Relaxed structures: amorphous Si0.7Tb0.3O1.59N0.18 on GaN

The learned potential PET-MAD made the insulator by melting and quenching. DFT then relaxed each cell, the stacks only partly.

A periodic stack with two interfaces, and hydrogen caps where the channel is cut (Ga120H18N129O75Si30Tb13), relaxed in r2SCAN:
385
Lattice="9.5674 5.5237 0 -9.5674 5.5237 0 0 0 47.5865" pbc="T T T"
Ga -4.704 2.842 0.014
Ga 1.608 2.774 0.033
Ga 0.033 0.026 0.135
Ga -3.153 5.559 0.106
Ga -4.772 8.277 0.082
Ga 6.39 5.546 0.165
N 3.245 7.383 0.54
N -3.16 1.873 0.649
N 1.645 4.629 0.569
N -4.814 4.661 0.65
N -6.378 7.364 0.647
N 0.018 7.355 0.605
N 1.619 10.107 0.631
N -0.002 1.882 0.657
N -1.556 4.603 0.677
N 4.793 4.612 0.714
N 8.003 4.627 0.673
N -3.148 7.411 0.651
Ga -3.179 1.857 2.597
Ga -0.011 1.857 2.596
Ga -4.796 4.615 2.595
Ga -1.581 4.597 2.591
Ga 1.598 4.611 2.565
Ga 4.777 4.605 2.634
Ga -6.381 7.359 2.596
Ga -3.178 7.373 2.6
Ga 0.001 7.36 2.56
Ga 3.196 7.368 2.553
Ga -1.588 10.122 2.619
Ga 1.606 10.118 2.587
N 0 0 3.237
N -4.784 2.762 3.237
N -1.595 2.762 3.237
N 1.595 2.762 3.237
N 4.784 2.762 3.237
N -6.378 5.524 3.237
N -3.189 5.524 3.237
N 0 5.524 3.237
N 3.189 5.524 3.237
N 6.378 5.524 3.237
N -1.595 8.286 3.237
N 1.595 8.286 3.237
Ga 0 0 5.194
Ga -4.784 2.762 5.194
Ga -1.595 2.762 5.194
Ga 1.595 2.762 5.194
Ga 4.784 2.762 5.194
Ga -6.378 5.524 5.194
Ga -3.189 5.524 5.194
Ga 0 5.524 5.194
Ga 3.189 5.524 5.194
Ga 6.378 5.524 5.194
Ga -1.595 8.286 5.194
Ga 1.595 8.286 5.194
N -3.189 1.841 5.835
N 0 1.841 5.835
N 3.189 1.841 5.835
N -7.973 4.603 5.835
N -4.784 4.603 5.835
N -1.595 4.603 5.835
N 1.595 4.603 5.835
N 4.784 4.603 5.835
N 7.973 4.603 5.835
N -3.189 7.365 5.835
N 0 7.365 5.835
N 3.189 7.365 5.835
Ga -3.189 1.841 7.792
Ga 0 1.841 7.792
Ga 3.189 1.841 7.792
Ga -7.973 4.603 7.792
Ga -4.784 4.603 7.792
Ga -1.595 4.603 7.792
Ga 1.595 4.603 7.792
Ga 4.784 4.603 7.792
Ga 7.973 4.603 7.792
Ga -3.189 7.365 7.792
Ga 0 7.365 7.792
Ga 3.189 7.365 7.792
N 0 0 8.432
N -4.784 2.762 8.432
N -1.595 2.762 8.432
N 1.595 2.762 8.432
N 4.784 2.762 8.432
N -6.378 5.524 8.432
N -3.189 5.524 8.432
N 0 5.524 8.432
N 3.189 5.524 8.432
N 6.378 5.524 8.432
N -1.595 8.286 8.432
N 1.595 8.286 8.432
Ga 0 0 10.389
Ga -4.784 2.762 10.389
Ga -1.595 2.762 10.389
Ga 1.595 2.762 10.389
Ga 4.784 2.762 10.389
Ga -6.378 5.524 10.389
Ga -3.189 5.524 10.389
Ga 0 5.524 10.389
Ga 3.189 5.524 10.389
Ga 6.378 5.524 10.389
Ga -1.595 8.286 10.389
Ga 1.595 8.286 10.389
N -3.189 1.841 11.029
N 0 1.841 11.029
N 3.189 1.841 11.029
N -7.973 4.603 11.029
N -4.784 4.603 11.029
N -1.595 4.603 11.029
N 1.595 4.603 11.029
N 4.784 4.603 11.029
N 7.973 4.603 11.029
N -3.189 7.365 11.029
N 0 7.365 11.029
N 3.189 7.365 11.029
H -3.189 1.841 12.049
H 0 1.841 12.049
H 3.189 1.841 12.049
H -7.973 4.603 12.049
H -1.595 4.603 12.049
H 4.784 4.603 12.049
H -3.189 7.365 12.049
H 0 7.365 12.049
H 3.189 7.365 12.049
H -3.189 1.841 16.009
H 0 1.841 16.009
H 3.189 1.841 16.009
H -7.973 4.603 16.009
H -1.595 4.603 16.009
H 4.784 4.603 16.009
H -3.189 7.365 16.009
H 0 7.365 16.009
H 3.189 7.365 16.009
N -3.189 1.841 17.029
N 0 1.841 17.029
N 3.189 1.841 17.029
N -7.973 4.603 17.029
N -4.784 4.603 17.029
N -1.595 4.603 17.029
N 1.595 4.603 17.029
N 4.784 4.603 17.029
N 7.973 4.603 17.029
N -3.189 7.365 17.029
N 0 7.365 17.029
N 3.189 7.365 17.029
Ga 0 0 17.669
Ga -4.784 2.762 17.669
Ga -1.595 2.762 17.669
Ga 1.595 2.762 17.669
Ga 4.784 2.762 17.669
Ga -6.378 5.524 17.669
Ga -3.189 5.524 17.669
Ga 0 5.524 17.669
Ga 3.189 5.524 17.669
Ga 6.378 5.524 17.669
Ga -1.595 8.286 17.669
Ga 1.595 8.286 17.669
N 0 0 19.626
N -4.784 2.762 19.626
N -1.595 2.762 19.626
N 1.595 2.762 19.626
N 4.784 2.762 19.626
N -6.378 5.524 19.626
N -3.189 5.524 19.626
N 0 5.524 19.626
N 3.189 5.524 19.626
N 6.378 5.524 19.626
N -1.595 8.286 19.626
N 1.595 8.286 19.626
Ga -3.189 1.841 20.266
Ga 0 1.841 20.266
Ga 3.189 1.841 20.266
Ga -7.973 4.603 20.266
Ga -4.784 4.603 20.266
Ga -1.595 4.603 20.266
Ga 1.595 4.603 20.266
Ga 4.784 4.603 20.266
Ga 7.973 4.603 20.266
Ga -3.189 7.365 20.266
Ga 0 7.365 20.266
Ga 3.189 7.365 20.266
N -3.189 1.841 22.223
N 0 1.841 22.223
N 3.189 1.841 22.223
N -7.973 4.603 22.223
N -4.784 4.603 22.223
N -1.595 4.603 22.223
N 1.595 4.603 22.223
N 4.784 4.603 22.223
N 7.973 4.603 22.223
N -3.189 7.365 22.223
N 0 7.365 22.223
N 3.189 7.365 22.223
Ga 0 0 22.863
Ga -4.784 2.762 22.863
Ga -1.595 2.762 22.863
Ga 1.595 2.762 22.863
Ga 4.784 2.762 22.863
Ga -6.378 5.524 22.863
Ga -3.189 5.524 22.863
Ga 0 5.524 22.863
Ga 3.189 5.524 22.863
Ga 6.378 5.524 22.863
Ga -1.595 8.286 22.863
Ga 1.595 8.286 22.863
N 0 0 24.82
N -4.784 2.762 24.82
N -1.595 2.762 24.82
N 1.595 2.762 24.82
N 4.784 2.762 24.82
N -6.378 5.524 24.82
N -3.189 5.524 24.82
N 0 5.524 24.82
N 3.189 5.524 24.82
N 6.378 5.524 24.82
N -1.595 8.286 24.82
N 1.595 8.286 24.82
Ga -4.772 4.591 25.423
Ga 7.95 4.592 25.436
Ga -3.202 7.372 25.438
Ga 3.211 7.371 25.418
Ga -0.005 1.866 25.469
Ga 3.185 1.854 25.477
Ga -1.576 4.593 25.502
Ga 1.579 4.605 25.543
Ga 4.756 4.603 25.477
Ga -0.006 7.356 25.514
Ga 6.374 7.366 25.488
Ga 1.607 10.093 25.465
N -4.756 4.605 27.333
N 3.293 7.417 27.297
N 3.134 1.817 27.436
N 4.652 4.586 27.407
N 7.945 4.592 27.395
N 6.367 7.329 27.41
N -3.246 7.383 27.351
N -0.02 1.822 27.453
N -1.582 4.556 27.455
N 1.528 4.583 27.543
N -0.029 7.357 27.469
N 1.596 10.017 27.552
Ga -0.016 11.009 27.771
Ga -6.346 5.484 27.936
Ga -3.165 5.54 27.883
Ga 4.718 2.75 28.075
Ga -4.739 2.786 28.119
Ga 6.294 5.493 28.05
Ga 3.103 5.638 28.072
Ga 1.672 8.023 28.116
Ga -1.646 8.291 28.085
Ga -1.663 2.717 28.173
Ga 1.562 2.729 28.177
Ga -0.057 5.538 28.341
O 2.218 6.675 29.475
N 6.029 5.175 29.833
O -5.9 5.47 29.756
O -3.192 5.6 29.832
N -2.147 8.182 29.894
O -1.727 2.399 29.971
O 1.53 2.395 30.022
O 4.682 2.744 29.99
N -4.537 3.095 29.974
N -0.414 5.809 30.175
Si 6.077 3.608 30.447
Si -4.541 4.699 30.352
Si -1.858 6.597 30.525
Tb 5.973 6.874 31.166
Tb -6.598 6.862 31.271
Tb -0.251 2.24 31.494
Tb 1.64 6.138 31.573
O -8.704 5.737 31.779
O -4.662 5.334 31.878
O 7.955 5.989 31.926
O 5.945 3.793 32.112
O 3.989 5.585 32.108
O -2.197 6.844 32.091
O -0.519 8.877 32.37
O 2.39 7.906 32.514
Si -0.436 10.502 32.484
O 1.171 3.533 32.834
O 3.633 2.998 32.891
Si 4.608 4.314 32.851
Si -1.102 7.509 33.131
O -4.718 3.224 33.199
O 0.061 6.346 33.209
Si -4.024 4.715 33.3
O -2.478 4.531 33.473
Si 3.33 8.343 33.69
Si 2.247 2.785 33.806
O -7.185 6.652 33.806
O -0.75 2.292 34.101
O 8.943 5.198 34.1
O -4.784 5.642 34.417
O 6.49 6.624 34.395
O -6.853 4.094 34.527
Tb -0.526 4.518 34.477
O 4.752 4.696 34.489
O -1.782 7.737 34.56
Si -1.418 0.959 34.67
O 3.758 7.135 34.742
Si -6.366 5.608 34.824
Si 5.061 6.234 35.003
O 2.218 3.353 35.257
O 0.494 5.187 36.231
O -6.565 6.092 36.338
O 8.177 6.13 36.269
Tb -2.326 7.566 36.599
Tb 3.39 4.24 36.744
O -2.428 5.437 36.718
O 4.994 6.027 36.655
O -1.611 3.029 37.022
N -4.802 8.115 37.244
O -0.365 7.338 37.547
Si -1.453 1.522 37.577
Si -5.747 6.793 37.596
Si 0.356 5.902 37.668
Si -1.823 4.45 37.828
O -4.828 2.843 37.967
Si 5.208 6.829 38.109
O 2.001 5.669 38.16
O -5.078 5.523 38.378
O -0.148 1.347 38.477
O 6.78 6.662 38.46
O 2.536 1.836 38.633
N -0.506 4.906 38.778
Si -4.548 4.133 38.954
O -2.912 4.108 39.044
O -7.995 4.952 39.068
O 4.247 6.047 39.166
Si 1.22 0.98 39.256
Si 2.634 6.418 39.493
N 2.147 7.895 39.716
Si 1.482 9.274 40.181
O -5.016 3.878 40.447
O -0.138 9.22 40.517
N 1.144 1.538 40.84
Tb 2.774 3.105 40.818
O 2.221 5.381 40.777
Tb -1.322 4.441 40.86
O -2.848 5.743 41.362
O -7.369 4.33 41.565
O 4.591 2.811 41.684
O -2.544 9.186 41.665
Si -0.988 9.58 41.794
Si -5.783 4.103 41.865
Si 0.129 1.4 42.146
O 8.611 5.67 42.193
O -0.77 2.733 42.337
Si 1.558 5.427 42.328
O -0.077 5.496 42.489
O -5.201 5.472 42.565
Si -3.73 8.584 42.603
O 1.949 3.918 42.763
Si -3.606 5.735 42.758
O 4.125 8.403 42.81
O -0.501 8.966 43.201
O 1.991 6.612 43.297
O -3.32 7.226 43.419
O 0.939 1.223 43.629
O -2.977 4.464 43.634
O 5.606 4.281 43.737
Tb 0.003 3.649 44.3
Tb 0.009 7.22 44.443
Tb 8.092 4.894 44.616
Tb 3.481 7.554 44.593
Si 1.451 0.992 45.18
Si -3.07 3.956 45.212
Si 5.008 4.437 45.272
N -1.751 2.941 45.574
O 3.764 5.471 45.617
O -4.463 3.126 45.72
O 0.066 5.405 45.673
O -6.803 5.75 45.673
O 1.663 8.1 45.672
O -1.309 8.566 45.736
O 0.144 0.191 45.832
O 1.417 2.536 45.753
O 4.728 2.995 45.864
O 6.304 5.263 45.896
O -3.143 5.414 45.91
Ga -1.575 2.792 47.444
Ga -6.394 5.549 47.505
Ga -0.005 5.507 47.512
Ga -1.561 8.318 47.539
Ga 1.593 8.281 47.505
Ga 3.262 5.521 47.552

A periodic stack with two interfaces, and hydrogen caps where the channel is cut (Ga120H18N129O75Si30Tb13), relaxed in r2SCAN:
385
Lattice="9.5674 5.5237 0 -9.5674 5.5237 0 0 0 47.1321" pbc="T T T"
Ga 4.748 2.773 0.025
Ga 1.669 8.316 0.043
Ga 1.548 2.746 0.052
Ga -4.707 2.806 0.067
Ga -1.548 2.763 0.139
Ga -0.057 5.677 0.059
N -1.582 10.073 0.535
N -7.921 4.648 0.59
N -4.707 4.64 0.623
N 4.795 4.632 0.624
N 1.538 4.65 0.625
N -3.189 7.408 0.599
N 3.277 7.357 0.571
N -0.011 1.784 0.667
N -3.151 1.865 0.683
N -1.579 4.595 0.653
N -6.406 7.337 0.656
N 0.121 7.462 0.787
Ga -1.589 10.112 2.538
Ga -3.188 1.843 2.625
Ga 0.004 1.827 2.612
Ga -7.965 4.616 2.558
Ga -4.775 4.617 2.575
Ga -1.598 4.607 2.607
Ga 1.586 4.616 2.576
Ga 4.784 4.608 2.575
Ga -6.382 7.352 2.587
Ga -3.19 7.373 2.566
Ga 3.198 7.357 2.571
Ga 0.012 7.381 2.66
N 0 0 3.237
N -4.784 2.762 3.237
N -1.595 2.762 3.237
N 1.595 2.762 3.237
N 4.784 2.762 3.237
N -6.378 5.524 3.237
N -3.189 5.524 3.237
N 0 5.524 3.237
N 3.189 5.524 3.237
N 6.378 5.524 3.237
N -1.595 8.286 3.237
N 1.595 8.286 3.237
Ga 0 0 5.194
Ga -4.784 2.762 5.194
Ga -1.595 2.762 5.194
Ga 1.595 2.762 5.194
Ga 4.784 2.762 5.194
Ga -6.378 5.524 5.194
Ga -3.189 5.524 5.194
Ga 0 5.524 5.194
Ga 3.189 5.524 5.194
Ga 6.378 5.524 5.194
Ga -1.595 8.286 5.194
Ga 1.595 8.286 5.194
N -3.189 1.841 5.835
N 0 1.841 5.835
N 3.189 1.841 5.835
N -7.973 4.603 5.835
N -4.784 4.603 5.835
N -1.595 4.603 5.835
N 1.595 4.603 5.835
N 4.784 4.603 5.835
N 7.973 4.603 5.835
N -3.189 7.365 5.835
N 0 7.365 5.835
N 3.189 7.365 5.835
Ga -3.189 1.841 7.792
Ga 0 1.841 7.792
Ga 3.189 1.841 7.792
Ga -7.973 4.603 7.792
Ga -4.784 4.603 7.792
Ga -1.595 4.603 7.792
Ga 1.595 4.603 7.792
Ga 4.784 4.603 7.792
Ga 7.973 4.603 7.792
Ga -3.189 7.365 7.792
Ga 0 7.365 7.792
Ga 3.189 7.365 7.792
N 0 0 8.432
N -4.784 2.762 8.432
N -1.595 2.762 8.432
N 1.595 2.762 8.432
N 4.784 2.762 8.432
N -6.378 5.524 8.432
N -3.189 5.524 8.432
N 0 5.524 8.432
N 3.189 5.524 8.432
N 6.378 5.524 8.432
N -1.595 8.286 8.432
N 1.595 8.286 8.432
Ga 0 0 10.389
Ga -4.784 2.762 10.389
Ga -1.595 2.762 10.389
Ga 1.595 2.762 10.389
Ga 4.784 2.762 10.389
Ga -6.378 5.524 10.389
Ga -3.189 5.524 10.389
Ga 0 5.524 10.389
Ga 3.189 5.524 10.389
Ga 6.378 5.524 10.389
Ga -1.595 8.286 10.389
Ga 1.595 8.286 10.389
N -3.189 1.841 11.029
N 0 1.841 11.029
N 3.189 1.841 11.029
N -7.973 4.603 11.029
N -4.784 4.603 11.029
N -1.595 4.603 11.029
N 1.595 4.603 11.029
N 4.784 4.603 11.029
N 7.973 4.603 11.029
N -3.189 7.365 11.029
N 0 7.365 11.029
N 3.189 7.365 11.029
H -3.189 1.841 12.049
H 0 1.841 12.049
H 3.189 1.841 12.049
H -7.973 4.603 12.049
H -1.595 4.603 12.049
H 4.784 4.603 12.049
H -3.189 7.365 12.049
H 0 7.365 12.049
H 3.189 7.365 12.049
H -3.189 1.841 16.009
H 0 1.841 16.009
H 3.189 1.841 16.009
H -7.973 4.603 16.009
H -1.595 4.603 16.009
H 4.784 4.603 16.009
H -3.189 7.365 16.009
H 0 7.365 16.009
H 3.189 7.365 16.009
N -3.189 1.841 17.029
N 0 1.841 17.029
N 3.189 1.841 17.029
N -7.973 4.603 17.029
N -4.784 4.603 17.029
N -1.595 4.603 17.029
N 1.595 4.603 17.029
N 4.784 4.603 17.029
N 7.973 4.603 17.029
N -3.189 7.365 17.029
N 0 7.365 17.029
N 3.189 7.365 17.029
Ga 0 0 17.669
Ga -4.784 2.762 17.669
Ga -1.595 2.762 17.669
Ga 1.595 2.762 17.669
Ga 4.784 2.762 17.669
Ga -6.378 5.524 17.669
Ga -3.189 5.524 17.669
Ga 0 5.524 17.669
Ga 3.189 5.524 17.669
Ga 6.378 5.524 17.669
Ga -1.595 8.286 17.669
Ga 1.595 8.286 17.669
N 0 0 19.626
N -4.784 2.762 19.626
N -1.595 2.762 19.626
N 1.595 2.762 19.626
N 4.784 2.762 19.626
N -6.378 5.524 19.626
N -3.189 5.524 19.626
N 0 5.524 19.626
N 3.189 5.524 19.626
N 6.378 5.524 19.626
N -1.595 8.286 19.626
N 1.595 8.286 19.626
Ga -3.189 1.841 20.266
Ga 0 1.841 20.266
Ga 3.189 1.841 20.266
Ga -7.973 4.603 20.266
Ga -4.784 4.603 20.266
Ga -1.595 4.603 20.266
Ga 1.595 4.603 20.266
Ga 4.784 4.603 20.266
Ga 7.973 4.603 20.266
Ga -3.189 7.365 20.266
Ga 0 7.365 20.266
Ga 3.189 7.365 20.266
N -3.189 1.841 22.223
N 0 1.841 22.223
N 3.189 1.841 22.223
N -7.973 4.603 22.223
N -4.784 4.603 22.223
N -1.595 4.603 22.223
N 1.595 4.603 22.223
N 4.784 4.603 22.223
N 7.973 4.603 22.223
N -3.189 7.365 22.223
N 0 7.365 22.223
N 3.189 7.365 22.223
Ga 0 0 22.863
Ga -4.784 2.762 22.863
Ga -1.595 2.762 22.863
Ga 1.595 2.762 22.863
Ga 4.784 2.762 22.863
Ga -6.378 5.524 22.863
Ga -3.189 5.524 22.863
Ga 0 5.524 22.863
Ga 3.189 5.524 22.863
Ga 6.378 5.524 22.863
Ga -1.595 8.286 22.863
Ga 1.595 8.286 22.863
N 0 0 24.82
N -4.784 2.762 24.82
N -1.595 2.762 24.82
N 1.595 2.762 24.82
N 4.784 2.762 24.82
N -6.378 5.524 24.82
N -3.189 5.524 24.82
N 0 5.524 24.82
N 3.189 5.524 24.82
N 6.378 5.524 24.82
N -1.595 8.286 24.82
N 1.595 8.286 24.82
Ga -0.009 1.847 25.428
Ga -7.976 4.609 25.415
Ga -4.784 4.593 25.45
Ga 7.955 4.592 25.448
Ga -0.007 7.374 25.442
Ga -3.175 1.834 25.491
Ga -1.606 4.602 25.478
Ga 1.603 4.605 25.489
Ga 4.769 4.596 25.54
Ga -6.366 7.366 25.465
Ga -3.2 7.367 25.505
Ga 3.188 7.359 25.479
N -0.035 1.843 27.349
N -8.017 4.63 27.339
N -4.825 4.534 27.377
N -1.627 4.599 27.444
N -6.368 7.335 27.401
N -0.017 7.383 27.38
N 3.162 7.357 27.439
N -1.662 10.083 27.373
N -3.142 1.814 27.486
N 1.586 4.586 27.472
N -3.223 7.354 27.455
N 4.713 4.602 27.55
Ga -6.413 5.484 27.933
Ga 9.513 5.525 27.917
Ga 1.595 2.696 27.985
Ga -0.032 5.545 27.988
Ga -1.622 8.241 28.045
Ga 4.789 8.235 28.041
Ga 1.557 8.323 27.986
Ga -1.542 2.772 28.094
Ga -3.249 5.501 28.118
Ga 6.343 5.478 28.121
Ga 3.124 5.556 28.229
Ga -4.821 8.258 28.279
O 1.369 2.283 29.739
O 9.132 5.475 29.7
O 0.018 5.845 29.798
O 1.531 8.724 29.762
O -6.357 5.308 29.886
N -3.63 5.356 29.922
O 5.003 7.747 29.866
O 6.487 5.078 30.007
O -1.516 8.462 29.951
O -1.243 2.99 30.07
N -5.01 7.956 30.126
N 2.87 5.889 30.197
Si -1.574 10.06 30.321
Si -4.946 6.299 30.441
Si 0.252 2.679 30.786
Si 1.254 5.609 30.799
Si 2.371 9.637 30.76
Si 3.909 7.119 30.949
Tb -3.103 3.65 31.275
O 0.852 4.085 31.479
O 3.358 8.584 31.537
O -0.029 1.554 31.929
O -8.099 4.858 31.853
O -1.203 10.084 31.933
Tb 4.821 4.038 31.952
O -5.17 5.954 32.031
O 0.944 6.512 32.107
Tb -1.278 7.249 32.115
O 4.703 6.454 32.19
Si -9.467 5.524 32.376
O -2.615 5.511 32.508
O -3.474 7.854 32.864
Si -3.954 6.299 33.06
O 3.089 3.875 33.371
O -2.949 3.021 33.507
Tb 1.065 4.967 33.766
O 0.057 10.885 33.959
O -0.284 3.369 34.149
O -0.699 6.529 34.143
O 5.248 4.882 34.309
O -4.527 5.774 34.471
Tb 5.208 7.064 34.543
Si -1.789 3.316 34.648
Si 3.795 4.359 34.803
O -7.072 5.519 35.004
O 3.806 8.767 35.044
O 2.861 5.757 35.092
Si -8.611 5.147 35.286
Si -5.605 4.848 35.36
O -2.128 1.913 35.539
O -2.015 4.661 35.559
Si -1.308 6.167 35.63
O 0.781 9.209 35.932
O 3.771 3.272 35.967
O 0.331 0.842 36.248
O -2.393 7.24 36.189
Tb 2.199 7.522 36.421
O 7.681 4.928 36.512
Si -1.349 0.893 36.608
N 0.075 6.312 36.64
O -5.175 5.191 36.844
Tb -4.578 7.303 37.039
O 4.489 6.983 37.086
Tb -1.22 8.675 37.527
N -1.238 1.587 38.118
Tb 1.014 2.03 38.127
Si 0.323 5.617 38.159
O 0.576 4.061 38.281
O 1.754 6.363 38.603
Si 4.745 7.032 38.649
O -6.313 7.121 38.571
O -3.314 8.341 38.56
O 1.049 8.828 38.706
O -0.864 6.194 39.187
Si 7.619 6.376 39.411
Si 1.97 7.733 39.537
O 8.078 4.769 39.577
N 5.922 6.291 39.564
N 3.671 7.809 39.642
O -8.145 6.219 40.119
Si -6.644 6.849 40.129
Tb 6.165 3.807 40.375
O -3.099 5.747 40.637
Si -1.619 6.464 40.594
O 2.972 2.874 40.696
O -1.33 1.543 40.777
Tb 0.327 9.758 40.829
O -5.648 5.962 41.035
O 1.348 7.822 41.001
O -1.594 8.042 40.977
O 4.329 4.939 41.55
Tb 4.557 7.167 41.744
Si 3.022 4.027 41.814
O 1.666 4.951 41.764
Si -4.238 5.961 41.825
O -0.919 5.695 41.874
Si -1.438 1.369 42.367
O -3.763 7.275 42.597
O 8.45 5.27 42.667
Si 0.472 5.464 42.689
O -4.403 4.71 42.928
N -2.925 1.876 42.964
O -0.142 2.082 43.056
O 3.015 3.307 43.228
O 3.142 7.865 43.191
O 0.839 9.413 43.222
O 0.625 6.864 43.472
Si 1.699 8.087 43.817
O -0.064 4.498 43.884
Tb -1.919 6.949 43.899
Si -0.466 10.072 44.049
Si 0.038 2.947 44.408
Si -2.969 1.984 44.625
Si -4.587 4.663 44.564
O -1.468 8.937 44.591
Si 2.987 3.501 44.822
O -0.049 0.051 45.201
O -4.147 3.091 45.164
O -5.984 5.04 45.235
O -3.372 5.574 45.158
O -1.466 2.686 45.255
N 1.45 2.795 45.306
O 3.024 5.072 45.268
O 4.287 2.734 45.399
O 6.353 6.126 45.376
O 1.616 8.234 45.391
O -1.172 6.583 45.927
Ga -6.313 5.519 47.028
Ga 3.177 5.499 47.049
Ga -3.082 5.597 47.045
Ga 0.018 11.016 47.048
Ga 6.391 5.54 47.121
Ga -1.486 8.165 47.065
